Relaxed structures from a DFT study of interstitial H next to interstitial N in GaN (P63mc)

They can include metastable forms and reference structures, such as a clean host or a free molecule. Learned potentials proposed many of the starting structures, and made any amorphous part.

A periodic cell (Ga150HN151, charge +2), relaxed in HSE06:
302
Lattice="15.9242 0 0 -7.9621 13.7908 0 0 0 15.534" pbc="T T T"
H -5.122 13.644 1.413
N -5.723 12.83 1.654
N 9.541 1.843 1.948
N 12.713 1.85 1.95
N -0.101 1.955 1.941
N -1.631 4.629 1.939
N 4.779 4.597 1.946
N 7.953 4.594 1.949
N 11.13 4.597 1.947
N -3.182 7.319 1.938
N 0.004 7.352 1.949
N 3.191 7.357 1.948
N 6.372 7.353 1.948
N -4.731 10.004 1.937
N 1.603 10.114 1.948
N -3.109 12.854 1.95
N 0.03 12.877 1.942
N 3.176 12.881 1.945
N 3.153 1.817 1.955
N 6.354 1.833 1.953
N 1.588 4.602 1.953
N 9.547 7.352 1.951
N -1.579 10.101 1.952
N 4.786 10.119 1.953
N 7.978 10.125 1.956
N 6.329 12.893 1.953
N -6.758 13.192 2.217
Ga 4.79 0.919 2.619
Ga 7.962 0.922 2.589
Ga 11.127 0.926 2.588
Ga 14.287 0.949 2.604
Ga 3.196 3.714 2.589
Ga 6.37 3.677 2.59
Ga 9.544 3.678 2.588
Ga 12.718 3.689 2.587
Ga -0.054 3.775 2.594
Ga -1.591 6.442 2.59
Ga 1.6 6.447 2.588
Ga 4.778 6.438 2.588
Ga 7.959 6.427 2.588
Ga 11.14 6.426 2.587
Ga -3.126 9.108 2.593
Ga 0.023 9.185 2.588
Ga 3.19 9.192 2.588
Ga 6.359 9.173 2.591
Ga 9.558 9.169 2.607
Ga -1.501 11.934 2.596
Ga 1.606 11.949 2.589
Ga 4.733 11.954 2.593
Ga 1.473 1.304 2.728
Ga -4.42 11.682 2.691
Ga 7.752 11.865 2.699
N 7.956 0.917 4.539
N 11.139 0.92 4.54
N -0.009 3.689 4.546
N 3.181 3.675 4.538
N 6.364 3.675 4.54
N 9.549 3.677 4.539
N 12.734 3.682 4.539
N -1.592 6.44 4.541
N 1.595 6.437 4.539
N 4.776 6.435 4.537
N 7.959 6.434 4.539
N 11.145 6.436 4.538
N -3.181 9.19 4.542
N 0.006 9.192 4.538
N 3.189 9.194 4.538
N 6.372 9.194 4.541
N -4.766 11.934 4.541
N -1.588 11.948 4.542
N 1.593 11.95 4.539
N 4.774 11.955 4.543
N 4.768 0.915 4.556
N 14.324 0.924 4.552
N 1.574 0.955 4.597
N 9.553 9.194 4.551
N 7.939 11.943 4.596
Ga 6.376 1.843 5.184
Ga 9.548 1.841 5.179
Ga 12.72 1.848 5.183
Ga -0.045 1.868 5.232
Ga 3.201 1.857 5.216
Ga -1.606 4.608 5.187
Ga 1.589 4.605 5.183
Ga 4.779 4.601 5.181
Ga 7.959 4.595 5.179
Ga 11.139 4.597 5.178
Ga -3.186 7.345 5.185
Ga 6.368 7.349 5.18
Ga 9.551 7.342 5.181
Ga 0.003 7.355 5.18
Ga 3.186 7.357 5.179
Ga -4.777 10.079 5.214
Ga -1.582 10.105 5.183
Ga 1.597 10.112 5.179
Ga 4.775 10.113 5.181
Ga 7.957 10.089 5.214
Ga -6.375 12.872 5.179
Ga -3.163 12.875 5.206
Ga 0.009 12.873 5.184
Ga 3.177 12.875 5.183
Ga 6.34 12.886 5.217
N 6.368 1.838 7.131
N 9.55 1.839 7.129
N 12.732 1.842 7.131
N -1.598 4.599 7.134
N 1.591 4.598 7.131
N 4.775 4.596 7.129
N 7.958 4.596 7.129
N 11.142 4.597 7.128
N -3.187 7.353 7.131
N 0 7.354 7.129
N 3.185 7.355 7.128
N 6.369 7.354 7.129
N 9.552 7.352 7.13
N -4.777 10.111 7.148
N -1.59 10.111 7.129
N 1.594 10.113 7.128
N 4.778 10.114 7.129
N -6.366 12.872 7.124
N -3.185 12.868 7.143
N 0.001 12.872 7.131
N 3.183 12.873 7.131
N -0.009 1.844 7.162
N 3.184 1.84 7.151
N 7.962 10.111 7.152
N 6.366 12.876 7.154
Ga 1.589 0.92 7.778
Ga 4.784 0.923 7.774
Ga 7.963 0.92 7.769
Ga 11.14 0.921 7.768
Ga 14.315 0.926 7.782
Ga -0.004 3.693 7.777
Ga 3.184 3.688 7.773
Ga 6.369 3.679 7.768
Ga 9.551 3.677 7.766
Ga 12.732 3.681 7.769
Ga -1.592 6.438 7.768
Ga 1.594 6.439 7.766
Ga 4.776 6.436 7.767
Ga 7.959 6.432 7.767
Ga 11.145 6.432 7.768
Ga -3.175 9.187 7.77
Ga 0.005 9.191 7.766
Ga 3.184 9.193 7.766
Ga 6.361 9.188 7.772
Ga 9.553 9.181 7.775
Ga -1.583 11.946 7.768
Ga 1.593 11.95 7.767
Ga 4.767 11.948 7.773
Ga -4.778 11.951 7.779
Ga 7.961 11.953 7.775
N 1.59 0.916 9.738
N 4.781 0.922 9.719
N 7.961 0.919 9.719
N 11.143 0.92 9.719
N 14.323 0.924 9.725
N -0.001 3.685 9.723
N 3.184 3.682 9.721
N 6.368 3.677 9.719
N 9.552 3.677 9.718
N 12.736 3.679 9.719
N -1.591 6.437 9.718
N 1.594 6.437 9.717
N 4.777 6.435 9.718
N 7.96 6.434 9.719
N 11.146 6.434 9.718
N -3.178 9.189 9.716
N 0.004 9.193 9.716
N 3.186 9.193 9.718
N 6.365 9.19 9.72
N 9.554 9.186 9.72
N -1.586 11.948 9.716
N 4.772 11.949 9.72
N -4.779 11.952 9.738
N 1.593 11.95 9.717
N 7.965 11.954 9.736
Ga -0.013 1.85 10.342
Ga 3.194 1.848 10.342
Ga -4.773 10.094 10.336
Ga -1.585 10.109 10.35
Ga 7.959 10.098 10.339
Ga -3.167 12.875 10.336
Ga 6.354 12.876 10.341
Ga 6.375 1.842 10.355
Ga 9.552 1.84 10.354
Ga 12.728 1.844 10.357
Ga -1.599 4.601 10.353
Ga 1.592 4.604 10.355
Ga 4.78 4.6 10.354
Ga 7.961 4.596 10.353
Ga 11.143 4.596 10.353
Ga -3.184 7.349 10.351
Ga 9.553 7.345 10.355
Ga 0.002 7.355 10.351
Ga 3.185 7.356 10.353
Ga 6.368 7.351 10.354
Ga 1.595 10.112 10.352
Ga 4.774 10.11 10.356
Ga -6.371 12.871 10.366
Ga 0.006 12.872 10.351
Ga 3.181 12.873 10.353
N 6.37 1.839 12.31
N 9.552 1.84 12.306
N 12.733 1.841 12.31
N -0.018 1.854 12.296
N 3.198 1.851 12.299
N -1.599 4.6 12.304
N 1.593 4.599 12.308
N 4.78 4.599 12.308
N 7.96 4.596 12.307
N 11.143 4.596 12.306
N -3.185 7.347 12.303
N 0.002 7.354 12.304
N 3.187 7.355 12.306
N 6.369 7.351 12.308
N 9.553 7.351 12.308
N -4.77 10.085 12.289
N -1.587 10.109 12.303
N 1.596 10.112 12.305
N 4.779 10.113 12.31
N 7.959 10.092 12.294
N -3.156 12.878 12.29
N 0.009 12.873 12.304
N 3.183 12.874 12.306
N 6.35 12.879 12.295
N -6.368 12.869 12.376
Ga 4.785 0.923 12.935
Ga 7.964 0.92 12.94
Ga 11.14 0.921 12.941
Ga 14.319 0.926 12.936
Ga 1.587 0.988 12.876
Ga -0.008 3.697 12.935
Ga 3.189 3.695 12.936
Ga 6.371 3.679 12.941
Ga 9.552 3.677 12.94
Ga 12.733 3.681 12.94
Ga -1.589 6.436 12.935
Ga 1.594 6.44 12.94
Ga 4.777 6.437 12.94
Ga 7.961 6.431 12.941
Ga 11.146 6.431 12.939
Ga -3.168 9.176 12.932
Ga 0.008 9.19 12.938
Ga 3.185 9.192 12.941
Ga 6.361 9.181 12.942
Ga 9.555 9.182 12.934
Ga -4.709 11.912 12.851
Ga -1.567 11.944 12.93
Ga 1.597 11.949 12.937
Ga 4.762 11.95 12.94
Ga 7.898 11.915 12.872
N -4.723 11.919 14.834
N 1.581 0.943 14.869
N 4.768 0.912 14.902
N 7.957 0.918 14.896
N 11.141 0.92 14.895
N 14.327 0.922 14.896
N -0.003 3.688 14.888
N 3.181 3.682 14.896
N 6.366 3.673 14.896
N 9.55 3.677 14.894
N 12.735 3.68 14.894
N -1.587 6.438 14.887
N 1.596 6.438 14.894
N 4.778 6.436 14.895
N 7.961 6.434 14.895
N 11.145 6.436 14.894
N -3.171 9.185 14.887
N 0.01 9.19 14.893
N 3.192 9.194 14.895
N 6.375 9.195 14.9
N 9.557 9.196 14.896
N -1.571 11.94 14.887
N 1.6 11.948 14.89
N 7.93 11.935 14.865
N 4.778 11.953 14.895
Ga -6.364 12.847 14.941
Ga 6.372 1.84 15.531
Ga 9.549 1.842 15.529
Ga 12.724 1.847 15.53
Ga -0.029 1.864 15.521
Ga 3.187 1.859 15.509
Ga -1.603 4.606 15.521
Ga 1.587 4.607 15.528
Ga 4.782 4.602 15.525
Ga 7.96 4.595 15.529
Ga 11.139 4.596 15.528
Ga -3.181 7.341 15.519
Ga 9.553 7.346 15.53
Ga 0.004 7.354 15.527
Ga 3.188 7.357 15.529
Ga 6.37 7.351 15.527
Ga -4.762 10.079 15.512
Ga -1.577 10.1 15.526
Ga 1.6 10.112 15.528
Ga 4.778 10.113 15.53
Ga 7.965 10.1 15.528
Ga -3.137 12.862 15.504
Ga 0.019 12.871 15.522
Ga 3.182 12.875 15.526
Ga 6.35 12.883 15.528

A periodic cell (Ga150HN151, charge +1, net moment 1 μB), relaxed in HSE06:
302
Lattice="15.9242 0 0 -7.9621 13.7908 0 0 0 15.534" pbc="T T T"
Ga -0.009 1.843 -0.001
Ga 12.731 1.843 0
Ga 1.589 4.598 -0.001
Ga 4.78 10.113 -0.001
Ga 6.362 12.877 0.002
H -5.153 13.619 1.437
N -5.776 12.811 1.546
N 9.541 1.846 1.95
N -1.627 4.629 1.944
N 4.775 4.594 1.95
N 11.13 4.602 1.949
N -3.183 7.33 1.94
N 0.004 7.351 1.95
N 6.369 7.354 1.949
N 9.546 7.359 1.949
N -4.736 10.026 1.927
N -1.576 10.101 1.946
N 1.601 10.112 1.949
N -3.089 12.857 1.935
N 0.031 12.877 1.942
N 3.164 12.881 1.947
N 3.146 1.814 1.967
N 6.356 1.837 1.953
N -0.09 1.947 1.954
N 12.712 1.853 1.954
N 1.588 4.601 1.957
N 7.953 4.598 1.95
N 3.189 7.355 1.951
N 4.778 10.116 1.955
N 7.966 10.131 1.957
N 6.289 12.89 1.957
N -6.812 13.191 2.293
Ga 4.785 0.913 2.607
Ga 7.959 0.922 2.586
Ga 11.128 0.926 2.589
Ga 14.291 0.943 2.602
Ga 3.19 3.697 2.592
Ga 6.368 3.678 2.59
Ga 9.545 3.681 2.588
Ga 12.72 3.69 2.589
Ga -0.048 3.761 2.598
Ga -1.594 6.445 2.59
Ga 1.598 6.443 2.59
Ga 4.777 6.436 2.588
Ga 7.959 6.433 2.588
Ga 11.139 6.435 2.585
Ga -3.141 9.135 2.586
Ga 0.018 9.185 2.586
Ga 3.187 9.19 2.589
Ga 6.36 9.18 2.591
Ga 9.556 9.187 2.595
Ga -4.506 11.762 2.626
Ga -1.516 11.938 2.587
Ga 1.599 11.949 2.59
Ga 4.722 11.954 2.596
Ga 7.755 11.895 2.687
Ga 1.472 1.233 2.76
N 7.956 0.919 4.538
N 11.137 0.922 4.542
N 3.183 3.685 4.544
N 6.365 3.678 4.541
N 9.548 3.68 4.54
N 12.732 3.685 4.542
N -1.596 6.446 4.542
N 1.592 6.439 4.542
N 4.776 6.438 4.54
N 7.958 6.437 4.54
N 11.143 6.44 4.537
N -3.185 9.196 4.537
N 0.003 9.194 4.538
N 3.185 9.194 4.541
N 6.366 9.193 4.542
N 9.549 9.199 4.543
N -4.781 11.951 4.516
N -1.591 11.951 4.539
N 1.588 11.951 4.541
N 4.763 11.955 4.548
N 4.767 0.921 4.55
N 14.323 0.928 4.556
N 1.574 0.988 4.648
N -0.014 3.699 4.552
N 7.918 11.941 4.604
Ga 6.372 1.843 5.18
Ga 9.547 1.843 5.178
Ga 12.721 1.849 5.183
Ga -0.047 1.878 5.242
Ga 3.201 1.866 5.224
Ga -1.609 4.613 5.188
Ga 1.588 4.606 5.186
Ga 4.778 4.604 5.182
Ga 7.958 4.599 5.179
Ga 11.138 4.601 5.178
Ga -3.19 7.355 5.18
Ga 0 7.358 5.179
Ga 3.184 7.357 5.18
Ga 6.366 7.353 5.18
Ga 9.55 7.352 5.177
Ga -4.782 10.101 5.189
Ga -1.587 10.11 5.176
Ga 1.593 10.113 5.179
Ga 4.772 10.114 5.182
Ga 7.952 10.097 5.207
Ga -6.39 12.887 5.157
Ga -3.177 12.876 5.186
Ga 0.002 12.874 5.181
Ga 3.172 12.876 5.185
Ga 6.334 12.887 5.216
N 6.369 1.841 7.129
N 9.55 1.841 7.13
N 12.73 1.844 7.134
N -1.6 4.602 7.137
N 1.59 4.599 7.136
N 4.776 4.599 7.132
N 7.958 4.598 7.13
N 11.142 4.599 7.13
N -3.189 7.356 7.128
N -0.001 7.355 7.13
N 3.185 7.356 7.131
N 6.368 7.356 7.131
N 9.552 7.354 7.127
N -4.779 10.115 7.131
N -1.591 10.112 7.124
N 1.593 10.114 7.129
N 4.776 10.115 7.133
N 7.959 10.11 7.148
N -6.371 12.875 7.115
N -3.187 12.871 7.129
N 0 12.874 7.129
N 3.18 12.875 7.135
N 3.19 1.847 7.16
N -0.018 1.851 7.172
N 6.359 12.88 7.156
Ga 1.588 0.923 7.768
Ga 4.783 0.923 7.771
Ga 7.961 0.921 7.767
Ga 11.139 0.923 7.77
Ga 14.313 0.927 7.788
Ga -0.006 3.695 7.784
Ga 3.185 3.689 7.78
Ga 6.368 3.68 7.768
Ga 9.55 3.679 7.767
Ga 12.732 3.682 7.771
Ga -1.594 6.441 7.769
Ga 1.592 6.44 7.769
Ga 4.776 6.438 7.769
Ga 7.959 6.436 7.767
Ga 11.144 6.436 7.766
Ga -3.18 9.192 7.76
Ga 0.003 9.193 7.764
Ga 3.184 9.194 7.768
Ga 6.362 9.191 7.773
Ga 9.552 9.188 7.767
Ga -1.588 11.949 7.759
Ga -4.782 11.955 7.763
Ga 1.591 11.951 7.767
Ga 4.767 11.95 7.776
Ga 7.959 11.955 7.765
N 1.591 0.918 9.724
N 4.782 0.923 9.716
N 7.962 0.92 9.718
N 11.145 0.92 9.722
N 14.324 0.922 9.732
N -0.001 3.685 9.73
N 3.184 3.683 9.727
N 6.369 3.678 9.721
N 9.553 3.678 9.719
N 12.737 3.678 9.723
N -1.591 6.436 9.719
N 1.594 6.436 9.72
N 4.778 6.435 9.721
N 7.961 6.435 9.719
N 11.146 6.435 9.717
N -3.177 9.188 9.707
N 0.004 9.192 9.715
N 3.186 9.192 9.72
N 6.366 9.191 9.722
N 9.553 9.187 9.712
N -1.584 11.948 9.707
N 4.774 11.949 9.725
N -4.775 11.951 9.718
N 1.595 11.95 9.718
N 7.962 11.953 9.722
Ga -0.006 1.844 10.349
Ga 3.189 1.842 10.345
Ga -3.184 7.351 10.349
Ga -4.773 10.098 10.328
Ga -1.587 10.109 10.344
Ga 7.961 10.106 10.342
Ga -3.169 12.874 10.33
Ga 0.006 12.872 10.349
Ga 6.363 12.873 10.349
Ga 6.373 1.841 10.356
Ga 9.553 1.84 10.356
Ga 12.732 1.842 10.363
Ga -1.597 4.599 10.358
Ga 1.593 4.601 10.361
Ga 4.779 4.599 10.359
Ga 7.961 4.597 10.355
Ga 11.144 4.597 10.355
Ga 9.554 7.35 10.353
Ga 0.002 7.354 10.353
Ga 3.186 7.355 10.356
Ga 6.369 7.353 10.357
Ga 1.595 10.112 10.353
Ga 4.776 10.111 10.358
Ga -6.369 12.87 10.35
Ga 3.183 12.873 10.356
N -0.008 1.843 12.301
N 3.193 1.841 12.3
N 6.371 1.838 12.31
N 9.554 1.839 12.308
N 12.737 1.839 12.314
N -1.594 4.594 12.309
N 1.594 4.595 12.313
N 4.779 4.596 12.312
N 7.961 4.595 12.308
N 11.145 4.595 12.307
N -3.181 7.344 12.301
N 9.554 7.35 12.306
N 0.004 7.351 12.305
N 3.187 7.353 12.309
N 6.37 7.352 12.31
N -4.768 10.081 12.273
N -1.584 10.107 12.297
N 1.598 10.111 12.305
N 4.781 10.111 12.311
N 7.963 10.1 12.297
N -6.36 12.862 12.322
N -3.152 12.877 12.276
N 0.013 12.872 12.301
N 3.188 12.872 12.308
N 6.364 12.874 12.303
Ga -4.72 11.918 12.847
Ga 1.591 0.944 12.901
Ga 4.782 0.917 12.934
Ga 7.965 0.918 12.941
Ga 11.144 0.919 12.944
Ga 14.328 0.921 12.944
Ga -0.002 3.682 12.942
Ga 3.187 3.68 12.942
Ga 6.372 3.676 12.944
Ga 9.553 3.677 12.942
Ga 12.736 3.678 12.944
Ga -1.588 6.432 12.938
Ga 1.596 6.435 12.944
Ga 4.778 6.434 12.944
Ga 7.963 6.432 12.942
Ga 11.148 6.432 12.939
Ga -3.17 9.179 12.927
Ga 0.009 9.189 12.938
Ga 3.188 9.191 12.943
Ga 6.369 9.187 12.943
Ga 9.559 9.187 12.931
Ga -1.57 11.944 12.924
Ga 1.6 11.949 12.938
Ga 4.774 11.95 12.943
Ga 7.938 11.933 12.898
N -4.684 11.897 14.781
N 1.585 0.916 14.868
N 4.77 0.91 14.899
N 7.959 0.917 14.896
N 11.144 0.92 14.898
N 14.33 0.919 14.903
N 0.001 3.676 14.895
N 3.182 3.672 14.902
N 6.367 3.673 14.898
N 9.551 3.677 14.895
N 12.736 3.678 14.897
N -1.584 6.431 14.889
N 1.598 6.432 14.897
N 4.779 6.432 14.898
N 7.963 6.434 14.896
N 11.147 6.435 14.893
N -3.161 9.174 14.881
N 0.014 9.186 14.891
N 3.193 9.191 14.897
N 6.375 9.193 14.9
N 9.56 9.196 14.892
N -1.556 11.937 14.878
N 1.606 11.946 14.89
N 7.95 11.938 14.875
N 4.783 11.951 14.896
Ga -6.317 12.807 15.164
Ga 3.176 1.84 15.519
Ga 6.369 1.836 15.531
Ga 9.551 1.84 15.531
Ga -1.597 4.598 15.526
Ga 4.779 4.595 15.529
Ga 7.96 4.595 15.531
Ga 11.142 4.596 15.53
Ga -3.177 7.34 15.521
Ga 0.006 7.35 15.529
Ga 3.188 7.353 15.531
Ga 6.371 7.351 15.529
Ga 9.555 7.351 15.529
Ga -4.75 10.085 15.498
Ga -1.574 10.1 15.522
Ga 1.602 10.11 15.529
Ga 7.966 10.105 15.53
Ga -3.134 12.851 15.493
Ga 0.022 12.869 15.523
Ga 3.187 12.872 15.528

A periodic cell (Ga150HN151), relaxed in HSE06:
302
Lattice="15.9242 0 0 -7.9621 13.7908 0 0 0 15.534" pbc="T T T"
Ga -0.005 1.837 0.002
Ga 6.364 1.833 0
Ga 9.551 1.84 -0.001
Ga 12.735 1.84 0.003
Ga 1.589 4.592 0.002
Ga 4.776 4.591 -0.001
Ga 7.96 4.596 0
Ga 11.143 4.597 -0.001
Ga 3.189 7.352 0
Ga 4.782 10.114 0
Ga 7.967 10.113 0.003
Ga 6.364 12.875 0.005
H -5.152 13.58 1.438
N -5.762 12.768 1.539
N -0.083 1.941 1.95
N -1.622 4.624 1.946
N -3.178 7.326 1.942
N -4.726 10.011 1.925
N -1.57 10.098 1.947
N -3.054 12.86 1.934
N 0.042 12.876 1.943
N 3.165 12.88 1.948
N 3.144 1.81 1.971
N 6.359 1.839 1.954
N 9.543 1.846 1.952
N 12.715 1.852 1.956
N 1.589 4.599 1.958
N 4.773 4.592 1.952
N 7.954 4.599 1.952
N 11.132 4.602 1.951
N 0.007 7.348 1.951
N 3.189 7.353 1.953
N 6.369 7.356 1.951
N 9.546 7.36 1.951
N 1.603 10.11 1.951
N 4.777 10.114 1.955
N 7.964 10.138 1.958
N 6.277 12.887 1.95
N -6.707 13.111 2.547
Ga 4.781 0.907 2.602
Ga 7.959 0.92 2.586
Ga 11.132 0.925 2.589
Ga 14.306 0.933 2.596
Ga -0.041 3.744 2.599
Ga 3.185 3.68 2.594
Ga 6.367 3.677 2.59
Ga 9.546 3.681 2.589
Ga 12.724 3.687 2.589
Ga -1.591 6.44 2.591
Ga 1.6 6.437 2.592
Ga 4.778 6.434 2.589
Ga 7.959 6.437 2.588
Ga 11.14 6.438 2.585
Ga -3.141 9.136 2.587
Ga 0.019 9.183 2.587
Ga 3.19 9.188 2.591
Ga 6.368 9.19 2.592
Ga 9.557 9.2 2.591
Ga -4.522 11.78 2.597
Ga -1.509 11.938 2.59
Ga 1.604 11.948 2.591
Ga 4.728 11.954 2.597
Ga 7.789 11.935 2.686
Ga 1.463 1.157 2.762
N 7.957 0.92 4.539
N 11.135 0.923 4.543
N 3.189 3.695 4.546
N 6.367 3.679 4.543
N 9.548 3.681 4.542
N 12.73 3.687 4.544
N -1.595 6.447 4.543
N 1.593 6.44 4.544
N 4.776 6.438 4.541
N 7.959 6.437 4.541
N 11.143 6.441 4.538
N -3.178 9.188 4.539
N 0.006 9.192 4.54
N 3.184 9.193 4.543
N 6.36 9.186 4.543
N 9.548 9.201 4.543
N -4.739 11.93 4.508
N -1.578 11.948 4.542
N 1.588 11.95 4.544
N 4.768 0.923 4.55
N 14.32 0.93 4.556
N -0.02 3.71 4.554
N 7.867 11.921 4.626
N 4.749 11.954 4.55
N 1.568 1.044 4.677
Ga -6.392 12.893 4.99
Ga 6.369 1.841 5.178
Ga 9.547 1.843 5.178
Ga 12.723 1.848 5.181
Ga -0.05 1.888 5.246
Ga 3.199 1.873 5.225
Ga -1.609 4.616 5.189
Ga 1.588 4.603 5.184
Ga 4.779 4.606 5.182
Ga 7.958 4.6 5.179
Ga 11.138 4.603 5.178
Ga -3.188 7.355 5.181
Ga 0.001 7.356 5.18
Ga 3.185 7.356 5.18
Ga 6.365 7.354 5.18
Ga 9.55 7.358 5.174
Ga -4.776 10.105 5.181
Ga -1.586 10.11 5.175
Ga 1.594 10.113 5.179
Ga 4.773 10.116 5.181
Ga 7.945 10.099 5.208
Ga -3.174 12.871 5.179
Ga 0.004 12.874 5.182
Ga 3.169 12.876 5.186
Ga 6.324 12.885 5.221
N 6.372 1.842 7.129
N 9.549 1.843 7.131
N 12.726 1.847 7.134
N -1.601 4.604 7.139
N 1.59 4.599 7.137
N 4.777 4.601 7.135
N 7.958 4.599 7.132
N 11.141 4.6 7.131
N -3.188 7.355 7.13
N 0 7.355 7.132
N 3.185 7.356 7.133
N 6.367 7.355 7.133
N 9.552 7.353 7.126
N -4.778 10.111 7.127
N -1.589 10.111 7.125
N 1.593 10.114 7.132
N 4.775 10.115 7.134
N -6.37 12.875 7.053
N -3.182 12.873 7.126
N 0.001 12.874 7.132
N 3.178 12.875 7.138
N -0.027 1.856 7.179
N 3.197 1.852 7.164
N 7.958 10.104 7.151
N 6.349 12.885 7.163
Ga 1.587 0.907 7.732
Ga -4.798 11.965 7.731
Ga 7.974 11.965 7.731
Ga 4.783 0.921 7.768
Ga 7.961 0.922 7.767
Ga 11.139 0.923 7.771
Ga 14.311 0.928 7.79
Ga -0.006 3.694 7.786
Ga 3.184 3.687 7.781
Ga 6.368 3.679 7.769
Ga 9.55 3.68 7.767
Ga 12.732 3.683 7.771
Ga -1.595 6.441 7.77
Ga 1.593 6.438 7.769
Ga 4.777 6.437 7.771
Ga 7.96 6.437 7.767
Ga 11.143 6.437 7.766
Ga -3.183 9.195 7.758
Ga 0.002 9.193 7.765
Ga 3.185 9.194 7.768
Ga 6.364 9.193 7.774
Ga 9.553 9.19 7.763
Ga -1.591 11.95 7.758
Ga 1.59 11.952 7.769
Ga 4.767 11.951 7.778
N 1.591 0.917 9.704
N 4.783 0.922 9.715
N 7.962 0.92 9.719
N 11.144 0.921 9.723
N 14.321 0.923 9.734
N -0.001 3.687 9.732
N 3.184 3.683 9.729
N 6.369 3.678 9.722
N 9.552 3.678 9.721
N 12.736 3.679 9.724
N -1.591 6.436 9.721
N 1.594 6.436 9.722
N 4.778 6.435 9.724
N 7.961 6.435 9.72
N 11.146 6.435 9.718
N -3.177 9.189 9.706
N 0.005 9.191 9.716
N 3.186 9.192 9.721
N 6.365 9.191 9.724
N 9.554 9.187 9.711
N -1.583 11.947 9.707
N 4.772 11.948 9.727
N -4.776 11.952 9.698
N 1.595 11.95 9.72
N 7.963 11.954 9.702
Ga -0.001 1.84 10.342
Ga 3.184 1.837 10.338
Ga -4.774 10.105 10.322
Ga -1.588 10.11 10.344
Ga 7.963 10.114 10.335
Ga -6.37 12.871 10.335
Ga -3.175 12.872 10.323
Ga 0.004 12.871 10.349
Ga 6.369 12.87 10.343
Ga 6.371 1.839 10.357
Ga 9.552 1.84 10.357
Ga 12.733 1.842 10.364
Ga -1.596 4.599 10.36
Ga 1.593 4.6 10.363
Ga 4.778 4.597 10.361
Ga 7.961 4.597 10.356
Ga 11.144 4.598 10.357
Ga -3.185 7.353 10.35
Ga 0.002 7.354 10.355
Ga 3.186 7.355 10.358
Ga 6.37 7.354 10.358
Ga 9.554 7.353 10.354
Ga 1.595 10.112 10.354
Ga 4.776 10.111 10.359
Ga 3.184 12.873 10.358
N -0.006 1.841 12.295
N 3.19 1.838 12.294
N 6.371 1.838 12.31
N 9.554 1.839 12.31
N 12.737 1.839 12.315
N -1.594 4.594 12.311
N 1.595 4.595 12.314
N 4.778 4.595 12.314
N 7.961 4.596 12.31
N 11.145 4.595 12.309
N -3.181 7.345 12.301
N 0.005 7.351 12.307
N 3.187 7.352 12.311
N 6.37 7.352 12.312
N 9.554 7.351 12.307
N -4.768 10.084 12.268
N -1.583 10.107 12.296
N 1.598 10.11 12.306
N 4.781 10.111 12.311
N 7.964 10.104 12.292
N -6.36 12.862 12.301
N -3.154 12.876 12.27
N 0.012 12.872 12.301
N 3.188 12.873 12.309
N 6.367 12.872 12.298
Ga 1.59 0.933 12.906
Ga 4.777 0.914 12.934
Ga 7.963 0.917 12.943
Ga 11.145 0.919 12.947
Ga 14.331 0.919 12.941
Ga -0.001 3.676 12.942
Ga 3.186 3.673 12.944
Ga 6.371 3.675 12.946
Ga 9.553 3.677 12.945
Ga 12.737 3.678 12.947
Ga -1.588 6.432 12.94
Ga 1.596 6.433 12.947
Ga 4.779 6.433 12.947
Ga 7.963 6.433 12.945
Ga 11.148 6.434 12.941
Ga -3.173 9.183 12.927
Ga 0.008 9.189 12.94
Ga 3.189 9.191 12.946
Ga 6.373 9.191 12.943
Ga 9.559 9.192 12.93
Ga -4.729 11.924 12.855
Ga -1.575 11.945 12.925
Ga 1.6 11.949 12.94
Ga 7.948 11.94 12.904
Ga 4.778 11.951 12.942
N -4.683 11.897 14.776
N 1.581 0.917 14.861
N 4.769 0.909 14.897
N 7.96 0.917 14.897
N 11.144 0.92 14.899
N 14.329 0.919 14.898
N 0 3.675 14.893
N 3.182 3.667 14.902
N 6.368 3.672 14.899
N 9.551 3.677 14.897
N 12.736 3.678 14.899
N -1.583 6.429 14.891
N 1.599 6.43 14.899
N 4.78 6.43 14.9
N 7.964 6.435 14.898
N 11.147 6.435 14.895
N -3.159 9.173 14.879
N 0.016 9.184 14.892
N 3.193 9.189 14.898
N 6.376 9.193 14.899
N 9.559 9.197 14.889
N -1.553 11.936 14.876
N 1.606 11.945 14.89
N 4.78 11.95 14.892
N 7.947 11.94 14.87
Ga -6.323 12.807 15.251
Ga 3.168 1.829 15.529
Ga -1.594 4.595 15.529
Ga -3.176 7.342 15.524
Ga 0.006 7.348 15.531
Ga 6.371 7.353 15.532
Ga 9.556 7.357 15.531
Ga -4.749 10.093 15.501
Ga -1.575 10.101 15.523
Ga 1.602 10.109 15.531
Ga -3.138 12.848 15.5
Ga 0.022 12.867 15.526
Ga 3.189 12.871 15.531
